Relaxed structures from a DFT study of interstitial H at the (101) twin boundary in C54 TiSi2

They can include metastable forms and reference structures, such as a clean host or a free molecule. Learned potentials proposed many of the starting structures, and made any amorphous part.

A bicrystal and its third vector (HSi112Ti56), relaxed in r2SCAN:
169
Lattice="8.228 4.885 -0.001 -8.228 4.885 0.0006 -0.0029 -0.0011 28.9879" pbc="T T T"
Si 2.456 2.671 0
Ti -3.069 2.872 0.001
Si -0.409 2.874 0
Si -6.57 5.113 0.001
Si 1.658 5.113 0
Si -3.705 5.317 0
Ti -1.045 5.315 0.001
Si 4.523 5.317 0
Ti 7.183 5.315 0
Si 2.457 7.556 0
Ti -3.069 7.757 0.001
Si -0.408 7.759 0
Ti 1.039 1.7 1.985
Ti -5.152 4.143 1.987
Si 0.29 4.139 2.041
Ti 3.075 4.142 1.986
Si -4.403 6.583 2.042
Ti 1.039 6.585 1.986
Si 3.825 6.582 2.042
Si 0.289 9.025 2.042
Si -1.757 1.709 2.072
Si -2.356 4.151 2.072
Si 5.872 4.151 2.071
Si -1.758 6.594 2.071
Si -0.306 0.542 4.137
Si -3.806 2.985 4.136
Ti -1.031 2.983 4.139
Si 1.758 2.956 4.103
Si 4.421 2.984 4.135
Si -5.872 5.4 4.104
Ti -3.083 5.426 4.138
Si -0.309 5.426 4.133
Si 2.357 5.398 4.103
Ti 5.145 5.426 4.138
Si 1.76 7.842 4.102
Ti -1.031 7.868 4.137
Si -2.363 1.823 6.215
Si 0.308 1.806 6.205
Si -4.42 4.247 6.202
Ti 1.028 4.246 6.185
Si 3.806 4.247 6.204
Si -1.75 4.266 6.216
Si 6.475 4.267 6.21
Ti -5.141 6.689 6.185
Si -2.361 6.709 6.215
Si 0.315 6.687 6.192
Ti 3.087 6.687 6.183
Ti 1.029 9.131 6.183
Si -0.305 7.971 8.238
Ti -1.031 0.642 8.306
Ti -3.087 3.086 8.303
Si -0.314 3.089 8.28
Si 2.363 3.085 8.267
Ti 5.147 3.088 8.311
Si -6.462 5.533 8.258
Si -3.808 5.526 8.277
Ti -1.035 5.532 8.305
Si 1.747 5.522 8.27
Si 4.414 5.531 8.277
Si 2.369 7.963 8.265
Si 0.391 9.295 10.274
Si -1.748 1.928 10.384
Ti 1.033 1.931 10.351
Ti -5.147 4.348 10.355
Si -2.351 4.337 10.395
Si 0.296 4.363 10.356
Ti 3.07 4.358 10.356
Si 5.82 4.41 10.377
Si -4.47 6.799 10.352
Si -1.919 6.765 10.373
Ti 1.036 6.805 10.354
Si 3.813 6.792 10.356
H -0.492 7.774 10.758
Si -0.286 0.731 12.435
Si 1.75 3.18 12.431
Si -5.873 5.624 12.428
Si 2.358 5.617 12.432
Si 1.779 8.061 12.443
Si -3.825 3.189 12.46
Ti -1.043 3.175 12.505
Si 4.39 3.194 12.461
Ti -3.072 5.633 12.495
Si -0.288 5.61 12.48
Ti 5.154 5.63 12.508
Ti -1.055 8.05 12.49
Si 0.399 2.011 14.495
Ti 3.064 2.018 14.499
Si -2.456 2.207 14.5
Ti -7.188 4.46 14.496
Si -4.521 4.462 14.503
Ti 1.039 4.459 14.5
Si 3.704 4.459 14.506
Si 6.573 4.65 14.496
Si -1.672 4.651 14.498
Si 0.4 6.904 14.509
Ti 3.066 6.903 14.499
Si -2.461 7.095 14.501
Si -0.294 0.747 16.543
Si -3.829 3.19 16.546
Ti -1.046 3.189 16.488
Si 4.395 3.19 16.548
Ti -3.079 5.631 16.493
Si -0.296 5.633 16.547
Ti 5.148 5.63 16.489
Ti -1.048 8.073 16.494
Si 1.749 3.182 16.571
Si -5.876 5.626 16.573
Si 2.351 5.625 16.572
Si 1.752 8.069 16.572
Si -1.763 1.934 18.606
Ti 1.024 1.907 18.639
Ti -5.15 4.35 18.639
Si 0.303 4.347 18.639
Ti 3.077 4.35 18.639
Si -2.362 4.376 18.609
Si 5.865 4.376 18.607
Si -4.429 6.79 18.641
Si -1.763 6.819 18.609
Ti 1.025 6.792 18.638
Si 3.8 6.79 18.639
Si 0.302 9.233 18.639
Ti -1.034 0.645 20.687
Ti -3.091 3.087 20.687
Si -0.316 3.085 20.709
Si 2.357 3.068 20.717
Ti 5.136 3.087 20.687
Si -6.483 5.511 20.717
Si -3.809 5.527 20.709
Ti -1.034 5.529 20.687
Si 1.745 5.511 20.716
Si 4.418 5.528 20.708
Si -0.316 7.97 20.709
Si 2.358 7.953 20.716
Si -2.368 1.819 22.775
Si 0.305 1.802 22.781
Si -4.43 4.245 22.783
Ti 1.022 4.243 22.804
Si 3.797 4.245 22.782
Si -1.757 4.262 22.775
Si 6.471 4.262 22.773
Ti -5.148 6.686 22.805
Si -2.368 6.704 22.774
Si 0.305 6.687 22.781
Ti 3.08 6.686 22.804
Ti 1.023 9.128 22.804
Si -0.313 0.54 24.851
Si -3.812 2.983 24.852
Ti -1.036 2.981 24.852
Si 1.752 2.953 24.884
Si 4.416 2.983 24.85
Si -5.878 5.396 24.885
Ti -3.089 5.423 24.851
Si -0.313 5.425 24.851
Si 2.35 5.396 24.884
Ti 5.139 5.423 24.851
Si 1.753 7.838 24.884
Ti -1.036 7.866 24.851
Si -1.763 1.706 26.918
Si -2.363 4.149 26.918
Si 0.284 4.138 26.945
Si 5.865 4.149 26.917
Si -4.409 6.581 26.946
Si -1.763 6.591 26.917
Si 3.819 6.581 26.946
Si 0.284 9.023 26.946
Ti 1.034 1.698 27.002
Ti -5.159 4.14 27.003
Ti 3.069 4.14 27.002
Ti 1.033 6.583 27.002

A bicrystal and its third vector (HSi56Ti28), relaxed in r2SCAN:
85
Lattice="8.228 0 -0.0017 0 4.885 -0.0001 -0.0059 -0.0005 28.9741" pbc="T T T"
Si 1.66 0.219 -0.002
Si 4.525 0.427 -0.002
Ti 7.184 0.425 -0.002
Si 2.457 2.662 -0.002
Ti 5.161 2.868 -0.002
Si 7.82 2.869 -0.003
Ti 1.039 1.695 1.978
Si 3.828 1.693 2.036
Si 0.291 4.134 2.035
Ti 3.079 4.138 1.978
Si 6.47 1.706 2.065
Si 5.875 4.148 2.066
Si 2.357 0.512 4.094
Ti 5.147 0.538 4.131
Si 7.924 0.538 4.124
Si 1.763 2.954 4.093
Si 4.421 2.981 4.126
Ti 7.198 2.979 4.13
Si 0.313 1.801 6.182
Ti 3.089 1.801 6.175
Si 5.869 1.822 6.206
Ti 1.032 4.245 6.175
Si 3.812 4.244 6.191
Si 6.477 4.266 6.203
Si 1.762 0.655 8.246
Si 7.923 3.085 8.228
Si 4.411 0.64 8.266
Ti 7.191 0.641 8.298
Si 2.37 3.091 8.251
Ti 5.149 3.083 8.301
Ti 1.043 1.941 10.345
Si 3.77 1.913 10.347
Si 0.374 4.423 10.272
Si 6.32 1.876 10.364
Ti 3.066 4.354 10.351
Si 5.826 4.365 10.381
H 7.747 2.892 10.756
Si 2.356 0.732 12.432
Si 1.775 3.173 12.447
Ti 5.157 0.747 12.492
Si 7.946 0.707 12.457
Si 4.389 3.192 12.465
Ti 7.171 3.152 12.484
Si 0.391 2.016 14.503
Ti 3.06 2.019 14.497
Si 5.767 2.204 14.498
Ti 1.037 4.46 14.494
Si 3.707 4.463 14.507
Si 6.562 4.648 14.492
Ti 5.143 0.746 16.488
Si 7.929 0.747 16.542
Si 4.391 3.19 16.548
Ti 7.176 3.189 16.486
Si 2.345 0.743 16.57
Si 1.748 3.185 16.568
Ti 1.02 1.908 18.633
Si 3.796 1.905 18.636
Si 6.458 1.934 18.602
Si 0.296 4.348 18.634
Ti 3.072 4.35 18.633
Si 5.861 4.376 18.603
Si 1.741 0.626 20.71
Si 4.413 0.642 20.702
Ti 7.189 0.644 20.68
Si 2.351 3.068 20.71
Ti 5.131 3.086 20.681
Si 7.908 3.085 20.701
Si 0.299 1.801 22.773
Ti 3.075 1.799 22.796
Si 5.856 1.818 22.765
Ti 1.017 4.242 22.796
Si 3.793 4.244 22.774
Si 6.465 4.26 22.765
Ti 5.134 0.536 24.841
Si 7.911 0.539 24.84
Si 4.409 2.981 24.841
Ti 7.187 2.979 24.84
Si 2.343 0.509 24.876
Si 1.749 2.952 24.876
Si 3.815 1.692 26.933
Si 6.458 1.703 26.904
Si 0.278 4.135 26.933
Si 5.862 4.146 26.904
Ti 1.026 1.694 26.993
Ti 3.066 4.137 26.992
